Relaxed surfaces of Cu4Al3 (Pm)

Miller indices refer to the conventional cell with roughly a = 12.1 Å, b = 4.1 Å, c = 6.9 Å, beta = 125.0°. A slab's termination, or an adsorbate's site, needn't be the most stable one. Unless it was free, the lattice is the bulk crystal's, which may come from another functional.

A (010) slab (18 Al and 24 Cu atoms), relaxed in RPBE with the first 21 atoms held:
42
Lattice="7.1078 0 0 -0.0332 10.0383 0 0 0 20.3693" pbc="T T F"
Al 3.553 0.017 9.146
Al 0.885 1.205 9.146
Cu 3.485 2.481 9.146
Al 5.912 3.399 9.146
Cu 1.168 3.891 9.146
Cu 3.57 5.04 9.146
Cu 5.939 6.154 9.146
Al 1.319 6.486 9.146
Cu 3.597 7.612 9.146
Al 6.245 8.818 9.146
Cu 2.411 1.106 11.223
Al 4.979 1.415 11.223
Cu 0.136 2.553 11.223
Al 2.387 3.945 11.223
Cu 4.778 3.893 11.223
Cu 0.004 5.045 11.223
Al 4.472 6.373 11.223
Cu 6.968 7.484 11.223
Al 2.142 8.45 11.223
Cu 4.682 8.94 11.223
Cu 0.006 10.021 11.223
Cu 4.858 3.904 6.921
Al 2.411 3.802 6.965
Al 4.539 6.375 6.99
Cu 2.413 1.088 7.091
Al 5.002 1.414 7.106
Cu 0.158 2.548 7.073
Cu 6.893 7.518 7.126
Cu 4.644 8.937 7.085
Cu -0.006 10.025 7.071
Cu 0.032 5.049 7.196
Al 2.099 8.503 7.196
Al 1.453 6.398 13.028
Cu 3.394 2.484 13.161
Cu 3.608 5.025 13.274
Cu 6.008 6.136 13.306
Cu 3.758 7.596 13.281
Al 3.532 0.019 13.362
Al 0.863 1.243 13.364
Cu 1.131 3.868 13.388
Al 6.218 8.799 13.361
Al 5.795 3.462 13.478

A (010) slab (18 Al and 24 Cu atoms), relaxed in RPBE with the first 21 atoms held:
42
Lattice="7.1078 0 0 -0.0332 10.0383 0 0 0 20.3693" pbc="T T F"
Al 5.795 3.462 5.642
Cu 1.131 3.868 5.731
Al 3.532 0.019 5.757
Al 0.863 1.243 5.756
Cu 3.608 5.025 5.845
Cu 6.008 6.136 5.814
Cu 3.758 7.596 5.838
Al 6.218 8.799 5.758
Cu 3.394 2.484 5.959
Al 1.453 6.398 6.092
Cu 2.411 1.106 7.896
Al 4.979 1.415 7.896
Cu 0.136 2.553 7.896
Al 2.387 3.945 7.896
Cu 4.778 3.893 7.896
Cu 0.004 5.045 7.896
Al 4.472 6.373 7.896
Cu 6.968 7.484 7.896
Al 2.142 8.45 7.896
Cu 4.682 8.94 7.896
Cu 0.006 10.021 7.896
Cu 3.497 2.475 9.863
Cu 5.897 6.179 9.92
Al 1.315 6.449 9.937
Al 3.547 0.01 9.954
Al 0.888 1.205 9.993
Cu 1.228 3.847 9.998
Cu 3.579 5.014 10.049
Cu 3.595 7.574 9.956
Al 6.193 8.873 9.962
Al 5.883 3.469 10.073
Cu 0.059 5.065 11.886
Cu 6.875 7.527 11.949
Al 2.079 8.482 11.884
Cu 2.424 1.041 12.03
Al 4.981 1.447 11.991
Cu 4.615 8.953 12.031
Cu -0.026 10.028 12.048
Cu 0.174 2.548 12.07
Al 4.565 6.384 12.13
Al 2.492 3.685 12.156
Cu 4.926 3.932 12.375

A (010) slab with N added as an adsorbate (18 Al, 24 Cu and 1 N atoms), relaxed in RPBE with the first 21 atoms held:
43
Lattice="7.1078 0 0 -0.0332 10.0383 0 0 0 20.3693" pbc="T T F"
Al 2.411 3.802 5.715
Cu 4.858 3.904 5.671
Al 4.539 6.375 5.74
Cu 2.413 1.088 5.841
Cu 0.158 2.548 5.823
Cu 4.644 8.937 5.835
Cu -0.006 10.025 5.821
Al 5.002 1.414 5.856
Cu 0.032 5.049 5.946
Cu 6.893 7.518 5.876
Al 2.099 8.503 5.946
Al 3.553 0.017 7.896
Al 0.885 1.205 7.896
Cu 3.485 2.481 7.896
Al 5.912 3.399 7.896
Cu 1.168 3.891 7.896
Cu 3.57 5.04 7.896
Cu 5.939 6.154 7.896
Al 1.319 6.486 7.896
Cu 3.597 7.612 7.896
Al 6.245 8.818 7.896
Cu 2.496 1.128 9.921
Cu 0.079 2.522 9.938
Cu 6.998 4.978 9.918
Cu 6.958 7.465 9.933
Al 2.189 8.453 9.89
Cu 4.689 8.972 9.928
Cu 4.707 3.38 10.03
Al 2.322 3.903 10.035
Al 4.526 6.179 9.971
Cu 0.12 9.979 10.005
Al 5.368 1.145 11.168
Al 1.43 6.443 11.712
Cu 3.567 4.993 12.015
Cu 3.735 7.51 11.964
Cu 3.346 2.435 12.07
Cu 6.027 6.121 12.089
Al 6.069 8.577 12.143
Al 3.176 9.877 12.098
N 6.725 0.264 12.246
Al 0.976 1.516 12.195
Cu 1.089 4.009 12.215
Al 5.758 3.671 12.306

A (010) slab with N added as an adsorbate (18 Al, 24 Cu and 1 N atoms), relaxed in RPBE with the first 21 atoms held:
43
Lattice="7.1078 0 0 -0.0332 10.0383 0 0 0 20.3693" pbc="T T F"
Al 2.411 3.802 5.715
Cu 4.858 3.904 5.671
Al 4.539 6.375 5.74
Cu 2.413 1.088 5.841
Cu 0.158 2.548 5.823
Cu 4.644 8.937 5.835
Cu -0.006 10.025 5.821
Al 5.002 1.414 5.856
Cu 0.032 5.049 5.946
Cu 6.893 7.518 5.876
Al 2.099 8.503 5.946
Al 3.553 0.017 7.896
Al 0.885 1.205 7.896
Cu 3.485 2.481 7.896
Al 5.912 3.399 7.896
Cu 1.168 3.891 7.896
Cu 3.57 5.04 7.896
Cu 5.939 6.154 7.896
Al 1.319 6.486 7.896
Cu 3.597 7.612 7.896
Al 6.245 8.818 7.896
Al 2.163 8.466 9.735
Cu 0.043 2.536 9.923
Cu 6.958 4.997 9.912
Cu 6.981 7.467 9.921
Cu 2.372 1.073 9.985
Cu 4.675 3.752 9.954
Al 2.253 4.027 10.044
Al 4.471 6.31 9.978
Cu 4.754 8.927 9.963
Cu -0.002 10.028 10.053
Al 4.911 1.332 10.42
Al 1.455 6.52 11.723
Cu 3.104 2.473 11.944
Cu 3.528 5.058 12.019
Cu 3.753 7.652 12.011
Cu 6.009 6.098 12.072
Al 0.487 1.658 12.245
Cu 0.941 4.107 12.2
Al 6.249 8.625 12.169
Al 2.253 9.65 12.203
Al 5.583 3.549 12.299
N 0.424 9.889 12.657

A (010) slab (18 Al and 24 Cu atoms), relaxed in RPBE with the first 21 atoms held:
42
Lattice="7.1078 0 0 -0.0332 10.0383 0 0 0 20.3693" pbc="T T F"
Al 2.411 3.802 5.715
Cu 4.858 3.904 5.671
Al 4.539 6.375 5.74
Cu 2.413 1.088 5.841
Cu 0.158 2.548 5.823
Cu 4.644 8.937 5.835
Cu -0.006 10.025 5.821
Al 5.002 1.414 5.856
Cu 0.032 5.049 5.946
Cu 6.893 7.518 5.876
Al 2.099 8.503 5.946
Al 3.553 0.017 7.896
Al 0.885 1.205 7.896
Cu 3.485 2.481 7.896
Al 5.912 3.399 7.896
Cu 1.168 3.891 7.896
Cu 3.57 5.04 7.896
Cu 5.939 6.154 7.896
Al 1.319 6.486 7.896
Cu 3.597 7.612 7.896
Al 6.245 8.818 7.896
Cu 2.364 1.102 9.93
Cu -0.013 5.034 9.901
Cu 4.708 8.938 9.906
Cu 0.089 2.547 9.981
Cu 4.797 3.849 9.984
Al 2.349 3.927 10.023
Al 4.489 6.345 9.97
Cu 6.981 7.498 9.962
Al 2.172 8.512 9.985
Cu -0.009 10.028 10.027
Al 4.949 1.384 10.125
Al 1.467 6.396 11.714
Cu 3.342 2.474 11.928
Cu 3.608 5.023 12.018
Cu 6.025 6.097 12.038
Cu 3.772 7.59 12.009
Al 0.856 1.274 12.129
Al 6.151 8.783 12.103
Al 3.42 10.032 12.121
Cu 1.079 3.903 12.168
Al 5.758 3.456 12.268

A (31-3) slab (36 Al and 48 Cu atoms), relaxed in RPBE with the first 42 atoms held:
84
Lattice="10.0383 0 0 0.0235 14.3436 0 0 0 20.8757" pbc="T T F"
Al 1.202 4.97 9.128
Al 8.443 2.532 9.212
Al 6.381 12.117 9.172
Cu 2.47 0.073 9.332
Cu 7.485 7.271 9.285
Al 0.005 0.043 9.384
Cu 5.028 0.027 9.413
Cu 7.6 0.008 9.445
Cu 1.098 2.411 9.424
Al 3.937 2.418 9.411
Cu 3.887 4.825 9.382
Cu 5.045 7.204 9.403
Cu 10.021 7.195 9.419
Al 3.403 9.605 9.385
Cu 6.158 9.587 9.417
Cu 3.901 11.97 9.43
Cu 8.948 12.009 9.361
Al 6.481 4.746 9.52
Cu 2.553 7.143 9.511
Al 1.422 11.874 9.598
Al 8.821 9.431 9.69
Al 6.358 1.381 11.229
Al 1.202 8.577 11.186
Al 8.443 6.139 11.27
Cu 7.485 10.879 11.343
Cu 8.924 1.273 11.419
Al 0.005 3.65 11.442
Cu 2.47 3.68 11.39
Cu 3.887 8.432 11.44
Al 3.403 13.212 11.442
Cu 3.877 1.233 11.488
Cu 5.028 3.634 11.471
Cu 7.6 3.616 11.502
Cu 1.098 6.018 11.482
Al 3.937 6.025 11.469
Cu 5.045 10.811 11.461
Cu 10.021 10.802 11.477
Cu 6.158 13.194 11.475
Al 6.481 8.353 11.578
Cu 2.553 10.75 11.568
Al 1.399 1.138 11.656
Al 8.821 13.038 11.748
Al 1.343 1.265 7.126
Al 6.346 8.499 7.146
Cu 3.919 1.254 7.234
Al 3.507 5.926 7.198
Cu 3.836 8.373 7.197
Al 10.014 10.783 7.206
Al 3.7 13.131 7.227
Al 8.389 13.318 7.184
Cu 7.461 3.724 7.317
Cu 0.991 13.111 7.33
Cu 5.025 3.62 7.381
Cu 6.131 5.981 7.351
Cu 8.91 8.432 7.364
Cu 2.449 10.86 7.373
Cu 2.52 3.503 7.486
Cu 9.997 3.542 7.451
Cu 4.979 10.719 7.464
Cu 7.593 10.682 7.507
Al 6.427 1.31 7.555
Al 8.813 5.796 7.644
Al 1.389 8.408 7.583
Al 8.55 9.584 13.221
Al 1.173 12.255 13.224
Cu 7.435 0.188 13.343
Al 6.423 4.992 13.348
Cu 2.543 7.247 13.366
Cu 5.091 7.187 13.413
Cu 7.65 7.183 13.45
Cu 9.991 0.158 13.464
Cu 5.944 2.421 13.535
Cu 9.011 4.917 13.465
Cu 1.191 9.579 13.494
Al 6.335 11.763 13.534
Cu 4.996 14.335 13.459
Al 0.072 7.247 13.628
Cu 3.789 12.007 13.604
Cu 2.515 14.323 13.58
Al 3.322 2.378 13.688
Al 8.575 2.426 13.729
Al 1.481 4.7 13.692
Cu 3.947 4.784 13.659
Al 3.888 9.533 13.65

A (31-3) slab (36 Al and 48 Cu atoms), relaxed in RPBE with the first 42 atoms held:
84
Lattice="10.0383 0 0 0.0235 14.3436 0 0 0 20.8757" pbc="T T F"
Al 1.343 1.265 5.876
Al 3.507 5.926 5.948
Cu 3.836 8.373 5.947
Al 6.346 8.499 5.896
Al 8.389 13.318 5.934
Cu 3.919 1.254 5.984
Al 10.014 10.783 5.956
Al 3.7 13.131 5.977
Cu 5.025 3.62 6.131
Cu 7.461 3.724 6.067
Cu 6.131 5.981 6.101
Cu 8.91 8.432 6.114
Cu 2.449 10.86 6.123
Cu 0.991 13.111 6.08
Cu 2.52 3.503 6.236
Cu 9.997 3.542 6.201
Cu 4.979 10.719 6.214
Al 6.427 1.31 6.305
Al 1.389 8.408 6.333
Cu 7.593 10.682 6.257
Al 8.813 5.796 6.394
Al 1.202 4.97 7.878
Al 6.381 12.117 7.922
Al 8.443 2.532 7.962
Cu 7.485 7.271 8.035
Al 0.005 0.043 8.134
Cu 2.47 0.073 8.082
Cu 3.887 4.825 8.132
Al 3.403 9.605 8.135
Cu 8.948 12.009 8.111
Cu 5.028 0.027 8.163
Cu 7.6 0.008 8.195
Cu 1.098 2.411 8.174
Al 3.937 2.418 8.161
Cu 5.045 7.204 8.153
Cu 10.021 7.195 8.169
Cu 6.158 9.587 8.167
Cu 3.901 11.97 8.18
Al 6.481 4.746 8.27
Cu 2.553 7.143 8.261
Al 1.422 11.874 8.348
Al 8.821 9.431 8.44
Al 6.375 1.443 9.909
Al 8.523 6.091 9.94
Al 1.198 8.587 9.902
Cu 8.944 1.311 10.117
Cu 2.511 3.618 10.073
Cu 5.015 10.77 10.137
Cu 7.49 10.89 10.126
Cu 7.629 3.636 10.175
Cu 5.062 3.694 10.176
Cu 1.092 6.017 10.188
Cu 3.883 8.408 10.181
Cu 10.04 10.845 10.235
Cu 6.241 13.22 10.169
Al 0.068 3.605 10.299
Al 3.778 5.928 10.312
Al 6.453 8.386 10.349
Cu 2.549 10.749 10.338
Al 3.536 13.184 10.277
Al 1.455 1.11 10.389
Cu 3.943 1.309 10.379
Al 8.828 13.057 10.592
Al 8.627 9.492 11.855
Al 1.145 12.298 11.972
Cu 7.414 0.245 12.065
Al 6.492 4.927 12.113
Cu 5.116 7.117 12.128
Cu 7.679 7.143 12.136
Cu 2.564 7.276 12.145
Cu 9.992 0.257 12.218
Cu 9.059 4.931 12.193
Cu 1.242 9.578 12.234
Al 6.173 11.786 12.22
Cu 5.008 14.205 12.242
Cu 5.788 2.384 12.252
Al 1.564 4.785 12.419
Al 0.108 7.237 12.392
Al 3.966 9.508 12.384
Cu 2.515 14.323 12.36
Al 3.142 2.392 12.517
Al 8.427 2.479 12.457
Cu 4.048 4.687 12.483
Cu 3.656 11.955 12.459

A (31-3) slab (36 Al and 48 Cu atoms), relaxed in RPBE with the first 42 atoms held:
84
Lattice="10.0383 0 0 0.0235 14.3436 0 0 0 20.8757" pbc="T T F"
Al 3.322 2.378 5.937
Al 8.575 2.426 5.897
Al 1.481 4.7 5.934
Cu 3.947 4.784 5.967
Al 0.072 7.247 5.998
Al 3.888 9.533 5.975
Cu 3.789 12.007 6.022
Cu 2.515 14.323 6.046
Cu 5.944 2.421 6.09
Cu 1.191 9.579 6.132
Al 6.335 11.763 6.092
Cu 9.991 0.158 6.162
Cu 9.011 4.917 6.161
Cu 5.091 7.187 6.213
Cu 7.65 7.183 6.176
Cu 4.996 14.335 6.167
Cu 7.435 0.188 6.283
Al 6.423 4.992 6.278
Cu 2.543 7.247 6.26
Al 8.55 9.584 6.405
Al 1.173 12.255 6.402
Al 8.821 13.038 7.878
Al 1.399 1.138 7.97
Al 6.481 8.353 8.047
Cu 3.877 1.233 8.138
Cu 7.6 3.616 8.123
Cu 1.098 6.018 8.143
Cu 2.553 10.75 8.057
Cu 10.021 10.802 8.149
Cu 8.924 1.273 8.207
Cu 5.028 3.634 8.155
Al 0.005 3.65 8.184
Cu 2.47 3.68 8.236
Al 3.937 6.025 8.156
Cu 3.887 8.432 8.186
Cu 5.045 10.811 8.165
Al 3.403 13.212 8.183
Cu 6.158 13.194 8.151
Cu 7.485 10.879 8.283
Al 6.358 1.381 8.396
Al 8.443 6.139 8.356
Al 1.202 8.577 8.44
Al 8.837 9.417 9.885
Al 6.406 4.832 10.015
Al 1.382 11.863 10.024
Cu 2.528 7.119 10.107
Cu 6.175 9.599 10.135
Cu 7.597 14.325 10.11
Cu 4.994 0.004 10.212
Cu 2.461 0.071 10.247
Cu 1.094 2.376 10.151
Cu 10.027 7.177 10.237
Cu 3.853 11.999 10.232
Cu 8.924 12.002 10.202
Al 10.017 0.044 10.323
Al 3.861 2.372 10.271
Cu 3.839 4.841 10.257
Cu 4.998 7.262 10.267
Cu 7.467 7.284 10.332
Al 3.475 9.536 10.337
Al 8.452 2.489 10.396
Al 6.339 12.147 10.519
Al 1.219 4.971 10.573
Al 8.792 5.764 11.944
Al 6.436 1.285 12.044
Al 1.379 8.396 12.056
Cu 7.577 10.67 12.097
Cu 2.51 3.499 12.182
Cu 9.984 3.497 12.154
Cu 5.015 3.625 12.222
Cu 7.439 3.708 12.244
Cu 6.143 5.963 12.249
Cu 8.886 8.433 12.231
Cu 4.97 10.71 12.168
Cu 2.43 10.86 12.257
Cu 0.975 13.096 12.317
Al 3.513 5.953 12.447
Al 6.305 8.498 12.435
Al 9.991 10.776 12.405
Al 3.663 13.15 12.428
Al 8.345 13.274 12.418
Al 1.389 1.253 12.49
Cu 3.951 1.257 12.46
Cu 3.796 8.4 12.579

A (31-3) slab with N added as an adsorbate (36 Al, 48 Cu and 1 N atoms), relaxed in RPBE with the first 42 atoms held:
85
Lattice="10.0383 0 0 0.0235 14.3436 0 0 0 20.8757" pbc="T T F"
Al 1.343 1.265 5.876
Al 3.507 5.926 5.948
Cu 3.836 8.373 5.947
Al 6.346 8.499 5.896
Al 8.389 13.318 5.934
Cu 3.919 1.254 5.984
Al 10.014 10.783 5.956
Al 3.7 13.131 5.977
Cu 5.025 3.62 6.131
Cu 7.461 3.724 6.067
Cu 6.131 5.981 6.101
Cu 8.91 8.432 6.114
Cu 2.449 10.86 6.123
Cu 0.991 13.111 6.08
Cu 2.52 3.503 6.236
Cu 9.997 3.542 6.201
Cu 4.979 10.719 6.214
Al 6.427 1.31 6.305
Al 1.389 8.408 6.333
Cu 7.593 10.682 6.257
Al 8.813 5.796 6.394
Al 1.202 4.97 7.878
Al 6.381 12.117 7.922
Al 8.443 2.532 7.962
Cu 7.485 7.271 8.035
Al 0.005 0.043 8.134
Cu 2.47 0.073 8.082
Cu 3.887 4.825 8.132
Al 3.403 9.605 8.135
Cu 8.948 12.009 8.111
Cu 5.028 0.027 8.163
Cu 7.6 0.008 8.195
Cu 1.098 2.411 8.174
Al 3.937 2.418 8.161
Cu 5.045 7.204 8.153
Cu 10.021 7.195 8.169
Cu 6.158 9.587 8.167
Cu 3.901 11.97 8.18
Al 6.481 4.746 8.27
Cu 2.553 7.143 8.261
Al 1.422 11.874 8.348
Al 8.821 9.431 8.44
Al 6.379 1.426 9.884
Al 8.531 6.074 9.911
Al 1.212 8.601 9.857
Cu 7.505 10.862 10.036
Cu 8.959 1.326 10.088
Cu 2.504 3.628 10.051
Cu 5.029 10.779 10.133
Cu 7.619 3.634 10.17
Cu 5.053 3.695 10.172
Cu 1.093 6.039 10.198
Cu 3.893 8.418 10.179
Cu 10.035 10.824 10.228
Cu 6.399 13.186 10.246
Al 0.061 3.633 10.253
Al 3.791 5.939 10.303
Al 6.47 8.367 10.322
Cu 2.555 10.752 10.308
Al 3.63 13.176 10.259
Al 1.445 1.15 10.398
Cu 3.947 1.297 10.361
Al 1.223 12.343 11.826
Al 8.599 12.476 11.772
Cu 7.446 0.351 12.033
Al 6.483 4.972 12.039
Al 8.586 9.543 12.039
Cu 5.125 7.159 12.119
Cu 7.693 7.155 12.107
Cu 2.569 7.262 12.139
Cu 9.984 0.19 12.163
Cu 5.843 2.418 12.218
Cu 9.069 4.96 12.161
Cu 1.256 9.56 12.186
Cu 5.056 14.183 12.215
Cu 2.54 0.014 12.301
Al 8.512 2.516 12.412
Al 1.565 4.763 12.394
Al 0.109 7.262 12.375
Al 3.902 9.514 12.393
Al 5.999 11.663 12.365
Al 3.218 2.436 12.468
Cu 4.054 4.741 12.494
Cu 3.598 11.963 12.478
N 7.712 11.062 12.652

A (31-3) slab with N added as an adsorbate (36 Al, 48 Cu and 1 N atoms), relaxed in RPBE with the first 42 atoms held:
85
Lattice="10.0383 0 0 0.0235 14.3436 0 0 0 20.8757" pbc="T T F"
Al 3.322 2.378 5.937
Al 8.575 2.426 5.897
Al 1.481 4.7 5.934
Cu 3.947 4.784 5.967
Al 0.072 7.247 5.998
Al 3.888 9.533 5.975
Cu 3.789 12.007 6.022
Cu 2.515 14.323 6.046
Cu 5.944 2.421 6.09
Cu 1.191 9.579 6.132
Al 6.335 11.763 6.092
Cu 9.991 0.158 6.162
Cu 9.011 4.917 6.161
Cu 5.091 7.187 6.213
Cu 7.65 7.183 6.176
Cu 4.996 14.335 6.167
Cu 7.435 0.188 6.283
Al 6.423 4.992 6.278
Cu 2.543 7.247 6.26
Al 8.55 9.584 6.405
Al 1.173 12.255 6.402
Al 8.821 13.038 7.878
Al 1.399 1.138 7.97
Al 6.481 8.353 8.047
Cu 3.877 1.233 8.138
Cu 7.6 3.616 8.123
Cu 1.098 6.018 8.143
Cu 2.553 10.75 8.057
Cu 10.021 10.802 8.149
Cu 8.924 1.273 8.207
Cu 5.028 3.634 8.155
Al 0.005 3.65 8.184
Cu 2.47 3.68 8.236
Al 3.937 6.025 8.156
Cu 3.887 8.432 8.186
Cu 5.045 10.811 8.165
Al 3.403 13.212 8.183
Cu 6.158 13.194 8.151
Cu 7.485 10.879 8.283
Al 6.358 1.381 8.396
Al 8.443 6.139 8.356
Al 1.202 8.577 8.44
Al 8.85 9.415 9.871
Al 6.398 4.855 9.986
Al 1.375 11.919 9.999
Cu 1.051 2.362 10.149
Cu 2.539 7.109 10.077
Cu 6.237 9.611 10.145
Cu 7.583 14.325 10.098
Cu 10.031 7.172 10.239
Cu 5.014 7.287 10.222
Cu 3.839 11.98 10.217
Cu 8.917 12.008 10.2
Cu 5.002 14.334 10.18
Cu 2.452 0.079 10.258
Al 3.864 2.381 10.256
Cu 3.847 4.844 10.272
Cu 7.475 7.293 10.315
Al 3.518 9.527 10.322
Al 8.403 2.507 10.366
Al 10.009 0.029 10.478
Al 1.23 4.975 10.533
Al 6.321 12.144 10.5
Al 6.289 1.35 11.96
Al 8.706 5.829 11.97
Cu 9.908 3.612 12.099
Al 1.449 8.333 12.066
Cu 7.657 10.743 12.126
Cu 2.426 3.481 12.187
Cu 7.362 3.744 12.197
Cu 5.995 5.978 12.217
Cu 8.952 8.454 12.212
Cu 5.051 10.672 12.163
Cu 2.53 10.779 12.248
Cu 4.93 3.602 12.253
Cu 3.775 1.189 12.43
Al 6.405 8.494 12.428
Al 0.06 10.745 12.356
Al 3.962 13.059 12.44
Al 8.367 13.369 12.422
N 9.945 0.006 12.486
Al 3.367 5.915 12.462
Cu 3.898 8.322 12.537
Cu 1.38 12.943 12.452
Al 1.216 1.332 12.562
